Relaxed structures: Cmcm ZrSi2(010) on P-1 CaGe2O5(010)

5 cells of ZrSi2(010) on 2 of CaGe2O5(010), with [10-1] along [100]; the film is strained by +4.2% and +3.4% in the plane and −2.5% along its normal. The learned potential PET-MAD placed the film on the substrate, for up to three pairs of terminations. DFT then relaxed up to 6 Å on each side of the interface, with the rest of the substrate held and the rest of the film rigid, and the same atoms of each slab alone.

The interface (16 Ca, 32 Ge, 80 O, 40 Si and 20 Zr atoms), relaxed in r2SCAN+rVV10:
188
Lattice="5.4127 0 0 -2.6146 13.4271 0 0 0 48" pbc="T T F"
O 2.936 3.001 6.724
O -1.078 9.715 6.724
Ca 2.663 1.067 7.866
Ge 3.402 4.178 7.869
O -0.594 5.292 7.855
Ca -1.35 7.781 7.866
Ge -0.612 10.891 7.869
O 0.805 12.006 7.855
O 2.251 5.444 8.353
O -1.763 12.158 8.353
O 4.615 0.602 8.914
O 0.602 7.316 8.914
O 3.706 2.982 9.203
O -0.308 9.696 9.203
Ge 0.632 5.426 9.252
Ge 2.031 12.14 9.252
O 0.804 3.568 9.602
O 2.203 10.281 9.602
Ge -0.19 2.079 9.715
Ge 1.209 8.793 9.715
O 1.559 1.283 10.064
O 2.958 7.997 10.064
O -0.864 5.518 10.639
O 0.535 12.232 10.639
O 1.688 5.599 10.99
Ge 3.172 6.541 11.04
O -2.325 12.312 10.99
Ge -0.841 13.254 11.04
Ca 2.558 3.341 11.095
Ca -1.456 10.054 11.095
O 4.523 1.82 11.355
O 0.51 8.533 11.355
O 2.187 0.345 12.696
O 3.586 7.058 12.696
Ge -0.388 2.42 12.897
O 1.084 3.375 12.913
Ca 0.139 5.706 12.886
Ge 1.011 9.133 12.897
O 2.483 10.089 12.913
Ca 1.538 12.419 12.886
O 3.756 3.579 13.311
O -0.258 10.292 13.311
O 5.203 1.022 13.933
O 1.19 7.736 13.933
O 2.032 5.358 14.13
O -1.982 12.072 14.13
Ge 1.476 0.223 14.48
Ge 2.175 3.579 14.48
Ge 2.875 6.936 14.48
Ge -1.838 10.293 14.48
O 2.319 1.801 14.831
O 3.718 8.514 14.831
O -0.853 6.136 15.027
O 0.546 12.85 15.027
O 0.595 3.58 15.649
O 1.994 10.294 15.649
O 3.266 3.783 16.047
O -0.747 10.497 16.047
Ca 4.211 1.453 16.075
Ge -0.674 4.739 16.064
Ca 0.198 8.166 16.075
Ge 0.725 11.452 16.064
O 0.764 0.1 16.265
O 2.163 6.814 16.265
O -0.208 5.269 17.666
O 1.191 11.982 17.666
Ge 1.231 0.63 17.868
O 2.703 1.586 17.884
Ca 1.758 3.916 17.857
Ge 2.63 7.344 17.868
O -1.311 8.299 17.884
Ca 3.157 10.63 17.857
O -0.038 1.789 18.282
O 1.361 8.502 18.282
O 2.808 5.946 18.904
O -1.205 12.66 18.904
O 3.65 3.568 19.101
O -0.363 10.282 19.101
Ge 3.794 1.79 19.451
Ge -0.919 5.146 19.451
Ge -0.22 8.503 19.451
Ge 0.48 11.86 19.451
O 3.938 0.011 19.802
O -0.076 6.724 19.802
O 0.766 4.347 19.998
O 2.165 11.06 19.998
O 2.214 1.79 20.62
O 3.613 8.504 20.62
O 4.885 1.994 21.018
Ge 0.944 2.949 21.035
Ca 1.816 6.377 21.046
O 0.871 8.707 21.018
Ge 2.343 9.663 21.035
Ca -2.197 13.09 21.046
O 3.755 5.064 21.218
O -0.191 11.635 21.247
O 1.486 3.475 22.604
O 2.661 10.173 22.701
Ca 3.376 1.916 22.838
Ca -0.668 8.898 22.774
Ge 0.295 12.287 22.814
O 1.855 13.091 22.848
Ge 4.172 5.506 22.858
O 0.246 6.439 22.872
O 1.752 0.135 23.014
O 2.796 6.515 23.327
O 4.421 4.019 23.775
O 0.342 10.879 23.922
Ge 0.759 3.241 24.231
O -0.188 1.744 24.32
O 0.961 8.408 24.315
Ge 1.894 9.896 24.529
Ge 2.813 13.29 24.546
Ge 1.183 6.578 24.557
O 3.56 9.153 24.754
O 2.325 2.476 24.878
O 1.301 4.76 25.005
O -0.517 6.491 25.384
O 1.064 13.318 25.377
Ca 3.445 4.532 25.885
Ge 3.806 7.777 25.872
Ge 2.963 1.312 26.057
O 2.321 6.812 26.06
Ca -0.609 11.109 26.095
O 1.74 10.526 26.25
O 1.639 0.572 26.925
O 3.999 2.481 26.876
O -0.848 8.828 27.029
Zr 1.865 10.891 28.601
Si -0.921 5.577 28.724
Zr 1.655 0.279 28.91
Zr 4.386 2.906 28.858
Zr 1.772 5.67 28.934
Zr -0.84 8.25 28.971
Si 4.37 0.152 29.433
Si -0.865 11.035 29.387
Si 1.704 2.993 29.515
Si 1.853 8.289 29.524
Si 0.309 4.376 30.935
Si 3.069 1.573 31.029
Si 3.204 6.89 30.99
Si 0.483 9.707 30.97
Si -2.288 12.271 30.972
Zr 0.349 1.588 31.782
Zr 3.059 4.254 31.818
Zr 0.48 6.993 31.825
Zr 3.16 9.653 31.784
Zr 0.444 12.319 31.776
Si 1.724 0.248 33.889
Si 4.433 0.249 33.892
Si 1.745 2.935 33.892
Si 4.448 2.933 33.889
Si -0.943 5.62 33.892
Si 1.76 5.619 33.889
Si -0.928 8.304 33.889
Si 1.782 8.306 33.892
Si -0.906 10.991 33.892
Si 1.797 10.989 33.889
Zr 3.084 1.591 35.991
Zr 0.396 4.277 35.991
Zr 3.121 6.962 35.991
Zr 0.433 9.648 35.991
Zr -2.255 12.333 35.991
Si 0.38 1.59 36.744
Si 3.105 4.275 36.744
Si 0.417 6.961 36.744
Si 3.142 9.646 36.744
Si 0.454 12.331 36.744
Si 1.723 0.249 38.284
Si 4.447 2.935 38.284
Si 1.76 5.62 38.284
Si -0.928 8.306 38.284
Si 1.796 10.991 38.284
Zr 4.427 0.247 38.964
Zr 1.739 2.932 38.964
Zr -0.949 5.618 38.964
Zr 1.776 8.303 38.964
Zr -0.912 10.988 38.964
Si 0.387 1.58 41.084
Si 3.083 1.597 41.084
Si 0.395 4.282 41.084
Si 3.111 4.266 41.084
Si 0.423 6.951 41.084
Si 3.119 6.967 41.084
Si 3.148 9.636 41.084
Si 0.431 9.653 41.084
Si -2.257 12.338 41.084
Si 0.46 12.322 41.084

The strained slab of Cmcm ZrSi2(010) alone (40 Si and 20 Zr atoms), relaxed in r2SCAN+rVV10:
60
Lattice="5.4127 0 0 -2.6146 13.4271 0 0 0 25.6" pbc="T T F"
Si 1.702 3.235 6.212
Si -0.968 11.308 6.215
Zr 1.673 0.558 6.676
Zr 4.405 3.228 6.672
Zr 1.73 5.881 6.721
Zr -0.997 8.661 6.721
Zr 1.741 11.314 6.672
Si -0.986 5.91 7.231
Si 1.719 8.632 7.231
Si 4.38 0.558 7.301
Si 2.943 1.981 8.658
Si 0.442 4.511 8.653
Si 0.291 10.032 8.652
Si -2.21 12.561 8.658
Si 3.073 7.272 8.773
Zr 0.367 7.271 9.537
Zr 0.278 1.86 9.563
Zr 3.113 4.61 9.57
Zr 3.032 9.933 9.57
Zr 0.455 12.682 9.564
Si 1.672 0.556 11.645
Si 4.382 0.558 11.647
Si 1.694 3.243 11.647
Si 4.397 3.242 11.645
Si -0.994 5.929 11.647
Si 1.709 5.927 11.645
Si -0.979 8.612 11.645
Si 1.731 8.614 11.647
Si -0.957 11.3 11.647
Si 1.746 11.298 11.645
Zr 3.033 1.9 13.746
Zr 0.345 4.585 13.746
Zr 3.07 7.271 13.746
Zr 0.382 9.956 13.746
Zr -2.306 12.642 13.746
Si 0.329 1.898 14.499
Si 3.054 4.583 14.499
Si 0.366 7.269 14.499
Si 3.091 9.954 14.499
Si 0.403 12.64 14.499
Si 1.672 0.558 16.04
Si 4.396 3.243 16.04
Si 1.708 5.929 16.04
Si -0.98 8.614 16.04
Si 1.745 11.3 16.04
Zr 4.376 0.555 16.719
Zr 1.688 3.241 16.719
Zr -1 5.926 16.719
Zr 1.725 8.611 16.719
Zr -0.964 11.297 16.719
Si 0.335 1.889 18.839
Si 3.032 1.905 18.839
Si 0.344 4.591 18.839
Si 3.06 4.574 18.839
Si 0.372 7.26 18.839
Si 3.068 7.276 18.839
Si 3.097 9.945 18.839
Si 0.38 9.961 18.839
Si -2.308 12.647 18.839
Si 0.409 12.63 18.839

The interface (16 Ca, 32 Ge, 80 O, 40 Si and 20 Zr atoms), relaxed in r2SCAN+rVV10:
188
Lattice="5.4127 0 0 -2.6146 13.4271 0 0 0 48" pbc="T T F"
O 2.936 3.001 6.821
O -1.078 9.715 6.821
Ca 2.663 1.067 7.963
Ge 3.402 4.178 7.965
O -0.594 5.292 7.952
Ca -1.35 7.781 7.963
Ge -0.612 10.891 7.965
O 0.805 12.006 7.952
O 2.251 5.444 8.45
O -1.763 12.158 8.45
O 4.615 0.602 9.011
O 0.602 7.316 9.011
O 3.706 2.982 9.3
Ge 0.632 5.426 9.349
O -0.308 9.696 9.3
Ge 2.031 12.14 9.349
O 0.804 3.568 9.698
O 2.203 10.281 9.698
Ge -0.19 2.079 9.812
Ge 1.209 8.793 9.812
O 1.559 1.283 10.161
O 2.958 7.997 10.161
O -0.864 5.518 10.736
O 0.535 12.232 10.736
O 1.688 5.599 11.086
Ge 3.172 6.541 11.137
O -2.325 12.312 11.086
Ge -0.841 13.254 11.137
Ca 2.558 3.341 11.192
Ca -1.456 10.054 11.192
O 4.523 1.82 11.452
O 0.51 8.533 11.452
O 2.187 0.345 12.792
O 3.586 7.058 12.792
Ge -0.388 2.42 12.993
O 1.084 3.375 13.01
Ca 0.139 5.706 12.982
Ge 1.011 9.133 12.993
O 2.483 10.089 13.01
Ca 1.538 12.419 12.982
O 3.756 3.579 13.408
O -0.258 10.292 13.408
O 5.203 1.022 14.03
O 1.19 7.736 14.03
O 2.032 5.358 14.227
O -1.982 12.072 14.227
Ge 1.476 0.223 14.577
Ge 2.175 3.579 14.577
Ge 2.875 6.936 14.577
Ge -1.838 10.293 14.577
O 2.319 1.801 14.928
O 3.718 8.514 14.928
O -0.853 6.136 15.124
O 0.546 12.85 15.124
O 0.595 3.58 15.746
O 1.994 10.294 15.746
O 3.266 3.783 16.144
O -0.747 10.497 16.144
Ca 4.211 1.453 16.172
Ge -0.674 4.739 16.161
Ca 0.198 8.166 16.172
Ge 0.725 11.452 16.161
O 0.764 0.1 16.362
O 2.163 6.814 16.362
O -0.208 5.269 17.763
O 1.191 11.982 17.763
Ge 1.231 0.63 17.964
O 2.703 1.586 17.981
Ca 1.758 3.916 17.953
Ge 2.63 7.344 17.964
O -1.311 8.299 17.981
Ca 3.157 10.63 17.953
O -0.038 1.789 18.379
O 1.361 8.502 18.379
O 2.808 5.946 19.001
O -1.205 12.66 19.001
O 3.65 3.568 19.198
O -0.363 10.282 19.198
Ge 3.794 1.79 19.548
Ge -0.919 5.146 19.548
Ge -0.22 8.503 19.548
Ge 0.48 11.86 19.548
O 3.938 0.011 19.899
O -0.076 6.724 19.899
O 0.766 4.347 20.095
O 2.165 11.06 20.095
O 2.214 1.79 20.717
O 3.613 8.504 20.717
O 4.885 1.994 21.115
Ge 0.944 2.949 21.132
Ca 1.816 6.377 21.143
O 0.871 8.707 21.115
Ge 2.343 9.663 21.132
Ca -2.197 13.09 21.143
O 3.776 5.069 21.337
O -0.185 11.703 21.327
O 1.422 3.469 22.721
O 2.823 10.215 22.715
Ca -0.627 8.842 22.937
Ge 0.206 12.317 22.935
Ca 3.271 1.961 23.023
Ge 4.177 5.576 22.972
O 0.26 6.521 22.957
O 1.752 13.172 23.095
O 1.597 0.067 23.219
O 2.832 6.659 23.354
O 4.345 4.122 23.95
O 0.34 10.863 23.951
O -0.334 1.832 24.388
Ge 0.662 3.308 24.355
O 1.123 8.553 24.403
Ge 2.08 10.071 24.361
Ge 1.234 6.665 24.621
Ge 5.056 0.03 24.874
O 1.313 4.844 24.994
O -1.759 9.239 25.013
O 2.156 2.532 25.125
O 2.636 11.56 25.142
O -0.438 6.611 25.453
O 3.433 0.054 25.701
Ge 3.802 7.78 25.983
O 0.93 0.131 26.09
Ca 3.284 4.476 26.121
O 2.359 6.807 26.066
Ca -0.649 11.508 26.124
Ge 2.335 1.33 26.475
O 3.946 2.45 27.127
O -1.143 8.407 27.526
Si 4.38 1.933 28.642
Si 1.371 1.925 28.71
Si 1.638 10.51 28.746
Si 1.561 5.597 28.942
Si 4.052 5.365 29.027
Si -0.853 7.668 28.994
Si 1.319 12.988 29.001
Si -1.345 10.667 29.064
Si 1.536 8.028 29.175
Si -1.102 13.034 29.165
Zr 0.092 3.929 30.894
Zr 2.787 1.281 31.035
Zr 0.045 9.335 31.104
Zr 2.834 6.693 31.176
Zr 2.755 11.973 31.183
Si 0.062 1.28 31.739
Si 2.792 3.956 31.686
Si 0.069 12.023 31.715
Si 0.113 6.618 31.751
Si 2.772 9.32 31.776
Si 4.11 2.599 33.306
Si 1.422 5.285 33.306
Si -1.266 7.97 33.306
Si 1.459 10.656 33.306
Si -1.229 13.341 33.306
Zr 1.402 2.6 34.063
Zr 4.126 5.285 34.063
Zr 1.438 7.971 34.063
Zr -1.25 10.656 34.063
Zr 1.475 13.341 34.063
Si 0.042 1.257 36.163
Si 2.745 1.255 36.161
Si 0.057 3.941 36.161
Si 2.767 3.942 36.163
Si 0.079 6.628 36.163
Si 2.782 6.626 36.161
Si 0.094 9.311 36.161
Si 2.804 9.313 36.163
Si 0.116 11.998 36.163
Si 2.819 11.997 36.161
Zr 4.105 2.599 38.245
Zr 1.417 5.284 38.245
Zr -1.271 7.969 38.245
Zr 1.454 10.655 38.245
Zr -1.234 13.34 38.245
Si 1.402 2.596 39.081
Si 4.127 5.282 39.081
Si 1.438 7.967 39.081
Si -1.249 10.652 39.081
Si 1.475 13.338 39.081
Si 2.739 1.256 40.769
Si 0.051 3.941 40.769
Si 2.776 6.626 40.769
Si 0.088 9.312 40.769
Si 2.813 11.997 40.769
Zr 0.036 1.256 41.048
Zr 2.76 3.941 41.048
Zr 0.072 6.627 41.048
Zr 2.797 9.312 41.048
Zr 0.109 11.997 41.048

The strained slab of Cmcm ZrSi2(010) alone (40 Si and 20 Zr atoms), relaxed in r2SCAN+rVV10:
60
Lattice="5.4127 0 0 -2.6146 13.4271 0 0 0 25.6" pbc="T T F"
Si 0.825 2.783 6.747
Si 3.861 2.784 6.739
Si -1.525 8.224 6.692
Si 0.853 8.222 6.699
Si -1.815 13.046 6.693
Si 1.228 13.042 6.696
Si 0.835 5.146 6.759
Si 3.872 5.148 6.766
Si -1.666 10.643 6.85
Si 1.037 10.644 6.85
Zr 2.329 1.228 8.626
Zr 2.363 6.648 8.665
Zr -0.361 3.94 9.047
Zr -0.326 9.352 9.013
Zr 2.407 11.946 9.017
Si 5.033 1.243 9.508
Si 2.346 3.935 9.493
Si -0.34 6.632 9.517
Si 2.376 9.277 9.54
Si -0.296 12.027 9.543
Si 3.691 2.596 11.125
Si 1.003 5.281 11.125
Si 3.727 7.967 11.125
Si 1.04 10.652 11.125
Si -1.648 13.338 11.125
Zr 0.982 2.596 11.881
Zr 3.707 5.282 11.881
Zr 1.019 7.967 11.881
Zr -1.669 10.653 11.881
Zr 1.056 13.338 11.881
Si 2.326 1.252 13.979
Si 5.035 1.253 13.982
Si -0.362 3.937 13.979
Si 2.347 3.939 13.982
Si -0.341 6.624 13.982
Si 2.362 6.622 13.979
Si -0.326 9.308 13.979
Si 2.384 9.31 13.982
Si -0.304 11.995 13.982
Si 2.399 11.993 13.979
Zr 3.686 2.595 16.063
Zr 0.998 5.28 16.063
Zr 3.722 7.966 16.063
Zr 1.034 10.651 16.063
Zr -1.654 13.337 16.063
Si 0.982 2.593 16.9
Si 3.707 5.278 16.9
Si 1.019 7.964 16.9
Si -1.669 10.649 16.9
Si 1.056 13.335 16.9
Si 2.32 1.252 18.587
Si -0.368 3.938 18.587
Si 2.357 6.623 18.587
Si -0.331 9.308 18.587
Si 2.393 11.994 18.587
Zr 5.029 1.252 18.867
Zr 2.341 3.938 18.867
Zr -0.347 6.623 18.867
Zr 2.377 9.309 18.867
Zr -0.311 11.994 18.867

The interface (16 Ca, 32 Ge, 80 O, 40 Si and 20 Zr atoms), relaxed in r2SCAN+rVV10:
188
Lattice="5.4127 0 0 -2.6146 13.4271 0 0 0 48" pbc="T T F"
O 2.936 3.001 6.683
O -1.078 9.715 6.683
Ca 2.663 1.067 7.825
Ge 3.402 4.178 7.828
O -0.594 5.292 7.814
Ca -1.35 7.781 7.825
Ge -0.612 10.891 7.828
O 0.805 12.006 7.814
O 2.251 5.444 8.312
O -1.763 12.158 8.312
O 4.615 0.602 8.873
O 0.602 7.316 8.873
O 3.706 2.982 9.162
Ge 0.632 5.426 9.211
O -0.308 9.696 9.162
Ge 2.031 12.14 9.211
O 0.804 3.568 9.561
O 2.203 10.281 9.561
Ge -0.19 2.079 9.674
Ge 1.209 8.793 9.674
O 1.559 1.283 10.023
O 2.958 7.997 10.023
O -0.864 5.518 10.598
O 0.535 12.232 10.598
O 1.688 5.599 10.949
O -2.325 12.312 10.949
Ge 3.172 6.541 11
Ge -0.841 13.254 11
Ca 2.558 3.341 11.054
Ca -1.456 10.054 11.054
O 4.523 1.82 11.314
O 0.51 8.533 11.314
O 2.187 0.345 12.655
O 3.586 7.058 12.655
Ca 0.139 5.706 12.845
Ca 1.538 12.419 12.845
Ge -0.388 2.42 12.856
O 1.084 3.375 12.872
Ge 1.011 9.133 12.856
O 2.483 10.089 12.872
O 3.756 3.579 13.27
O -0.258 10.292 13.27
O 5.203 1.022 13.892
O 1.19 7.736 13.892
O 2.032 5.358 14.089
O -1.982 12.072 14.089
Ge 1.476 0.223 14.439
Ge 2.175 3.579 14.439
Ge 2.875 6.936 14.439
Ge -1.838 10.293 14.439
O 2.319 1.801 14.79
O 3.718 8.514 14.79
O -0.853 6.136 14.987
O 0.546 12.85 14.987
O 0.595 3.58 15.608
O 1.994 10.294 15.608
Ca 4.211 1.453 16.034
O 3.266 3.783 16.006
Ge -0.674 4.739 16.023
Ca 0.198 8.166 16.034
O -0.747 10.497 16.006
Ge 0.725 11.452 16.023
O 0.764 0.1 16.224
O 2.163 6.814 16.224
O -0.208 5.269 17.626
O 1.191 11.982 17.626
Ge 1.231 0.63 17.827
O 2.703 1.586 17.843
Ca 1.758 3.916 17.816
Ge 2.63 7.344 17.827
O -1.311 8.299 17.843
Ca 3.157 10.63 17.816
O -0.038 1.789 18.241
O 1.361 8.502 18.241
O 2.808 5.946 18.863
O -1.205 12.66 18.863
O 3.65 3.568 19.06
O -0.363 10.282 19.06
Ge 3.794 1.79 19.41
Ge -0.919 5.146 19.41
Ge -0.22 8.503 19.41
Ge 0.48 11.86 19.41
O 3.938 0.011 19.761
O -0.076 6.724 19.761
O 0.766 4.347 19.957
O 2.165 11.06 19.957
O 2.214 1.79 20.579
O 3.613 8.504 20.579
O 4.885 1.994 20.977
Ge 0.944 2.949 20.994
Ca 1.816 6.377 21.005
O 0.871 8.707 20.977
Ge 2.343 9.663 20.994
Ca -2.197 13.09 21.005
O 3.793 5.057 21.21
O -0.217 11.765 21.228
O 1.45 3.52 22.546
O 2.844 10.181 22.589
Ca 3.404 2.065 22.794
Ge 4.226 5.571 22.839
O 0.314 6.502 22.843
Ca -0.595 8.803 22.828
Ge 0.185 12.288 22.868
O 1.676 13.225 22.913
O 2.886 6.652 23.243
O -1.172 13.334 23.277
O 4.416 4.109 23.804
O 0.402 10.841 23.872
Ge 0.742 3.3 24.189
O -0.28 1.833 24.317
O 1.172 8.518 24.305
Ge 2.149 10.036 24.259
Ge 1.329 6.638 24.524
Ge 2.684 13.414 24.621
O 2.255 2.397 24.73
O 1.417 4.789 24.893
O -1.697 9.191 24.912
O 2.8 11.554 24.968
O -0.342 6.539 25.352
O 1.033 13.371 25.534
Ge -1.48 7.739 25.909
Ca 3.36 4.431 26.03
O 2.469 6.77 25.982
O 1.058 0.184 26.103
Ge 2.53 1.222 26.052
Ca -0.617 11.398 26.077
O 3.126 2.452 27.127
O -0.916 8.441 27.403
Si 0.334 8.133 28.672
Si 0.414 2.74 29.127
Si 3.16 5.438 29.072
Si 3.22 10.797 29.065
Si 0.532 13.399 29.063
Zr 3.121 2.697 29.319
Zr 0.432 0.051 29.433
Zr 0.44 5.44 29.445
Zr 3.13 8.118 29.446
Zr 0.516 10.782 29.515
Si 1.771 1.409 31.517
Si 4.457 1.404 31.52
Si 1.765 4.075 31.518
Si 4.466 4.083 31.508
Si -0.931 6.765 31.536
Si 1.762 6.765 31.529
Si -0.923 9.444 31.54
Si -0.904 12.143 31.543
Si 1.843 12.148 31.535
Si 1.818 9.435 31.552
Zr 3.089 0.049 33.647
Zr 0.401 2.735 33.647
Zr 3.126 5.42 33.647
Zr 0.438 8.106 33.647
Zr 3.162 10.791 33.647
Si 0.385 0.048 34.401
Si 3.11 2.733 34.401
Si 0.422 5.418 34.401
Si 3.147 8.104 34.401
Si 0.459 10.789 34.401
Si 4.456 1.393 35.915
Si 1.768 4.078 35.915
Si -0.92 6.763 35.915
Si 1.804 9.449 35.915
Si -0.884 12.134 35.915
Zr 1.747 1.393 36.672
Zr 4.472 4.079 36.672
Zr 1.784 6.764 36.672
Zr -0.904 9.449 36.672
Zr 1.82 12.135 36.672
Si 0.386 0.055 38.81
Si 3.093 0.05 38.81
Si 0.405 2.736 38.81
Si 3.111 2.74 38.81
Si 0.423 5.426 38.81
Si 3.13 5.421 38.81
Si 0.442 8.107 38.81
Si 3.147 8.111 38.81
Si 0.459 10.797 38.81
Si 3.167 10.792 38.81
Zr 4.45 1.39 40.897
Zr 1.762 4.076 40.897
Zr -0.926 6.761 40.897
Zr 1.799 9.447 40.897
Zr -0.889 12.132 40.897
Si 1.743 1.389 41.318
Si 4.467 4.075 41.318
Si 1.779 6.76 41.318
Si -0.909 9.445 41.318
Si 1.816 12.131 41.318

The strained slab of Cmcm ZrSi2(010) alone (40 Si and 20 Zr atoms), relaxed in r2SCAN+rVV10:
60
Lattice="5.4127 0 0 -2.6146 13.4271 0 0 0 25.6" pbc="T T F"
Si 3.159 0.008 6.661
Si 0.471 2.693 6.661
Si 3.196 5.378 6.661
Si 0.508 8.064 6.661
Si 3.233 10.749 6.661
Zr 0.454 0.008 7.09
Zr 3.178 2.693 7.09
Zr 0.49 5.379 7.09
Zr 3.215 8.064 7.09
Zr 0.527 10.75 7.09
Si 1.817 1.351 9.176
Si 4.524 1.353 9.181
Si 1.836 4.039 9.181
Si 4.542 4.036 9.176
Si -0.852 6.724 9.181
Si 1.854 6.721 9.176
Si -0.834 9.407 9.176
Si 1.873 9.409 9.181
Si -0.815 12.095 9.181
Si 1.891 12.092 9.176
Zr 3.161 0.009 11.292
Zr 0.473 2.695 11.292
Zr 3.198 5.38 11.292
Zr 0.51 8.066 11.292
Zr 3.235 10.751 11.292
Si 0.457 0.008 12.045
Si 3.182 2.693 12.045
Si 0.494 5.378 12.045
Si 3.219 8.064 12.045
Si 0.531 10.749 12.045
Si 4.528 1.353 13.56
Si 1.84 4.038 13.56
Si -0.848 6.723 13.56
Si 1.877 9.409 13.56
Si -0.811 12.094 13.56
Zr 1.819 1.353 14.316
Zr 4.544 4.038 14.316
Zr 1.856 6.724 14.316
Zr -0.832 9.409 14.316
Zr 1.893 12.095 14.316
Si 0.458 0.015 16.454
Si 3.166 0.01 16.455
Si 0.478 2.696 16.455
Si 3.183 2.7 16.454
Si 0.495 5.386 16.454
Si 3.202 5.381 16.455
Si 0.514 8.066 16.455
Si 3.22 8.071 16.454
Si 0.532 10.757 16.454
Si 3.239 10.752 16.455
Zr 4.522 1.35 18.542
Zr 1.834 4.036 18.542
Zr -0.854 6.721 18.542
Zr 1.871 9.406 18.542
Zr -0.817 12.092 18.542
Si 1.815 1.349 18.962
Si 4.54 4.035 18.962
Si 1.852 6.72 18.962
Si -0.836 9.405 18.962
Si 1.888 12.091 18.962
